Relaxed crystal structures

HoH (P42/mmc), relaxed in r2SCAN:
{"group": "P4_2/mmc", "cell": {"a": 3.651, "c": 4.98}, "sites": [["Ho", "2c", 0, 0.5, 0], ["H", "2e", 0, 0, 0.25]]}

TaH (Cccm), relaxed in r2SCAN:
{"group": "Cccm", "cell": {"a": 3.503, "b": 4.791, "c": 4.852}, "sites": [["Ta", "4e", 0.25, 0.25, 0], ["H", "4a", 0, 0, 0.25]]}

MoH (P63/mmc), relaxed in r2SCAN:
{"group": "P6_3/mmc", "cell": {"a": 2.913, "c": 4.741}, "sites": [["Mo", "2c", "1/3", "2/3", 0.25], ["H", "2a", 0, 0, 0]]}

MoH (P42/mmc), relaxed in r2SCAN:
{"group": "P4_2/mmc", "cell": {"a": 2.952, "c": 4.318}, "sites": [["Mo", "2c", 0, 0.5, 0], ["H", "2e", 0, 0, 0.25]]}

TaH (P3121), relaxed in r2SCAN:
{"group": "P3_121", "cell": {"a": 4.871, "c": 2.969}, "sites": [["Ta", "3a", 0.324, 0, "1/3"], ["H", "3b", 0.5783, 0, "5/6"]]}

TaH (P42/mmc), relaxed in r2SCAN:
{"group": "P4_2/mmc", "cell": {"a": 3.354, "c": 3.688}, "sites": [["Ta", "2c", 0, 0.5, 0], ["H", "2e", 0, 0, 0.25]]}

TaH (P4/mbm), no spin, relaxed in r2SCAN:
{"group": "P4/mbm", "cell": {"a": 4.93, "c": 3.363}, "sites": [["Ta", "2a", 0, 0, 0], ["Ta", "2c", 0, 0.5, 0.5], ["H", "4g", 0.1393, 0.6393, 0]]}
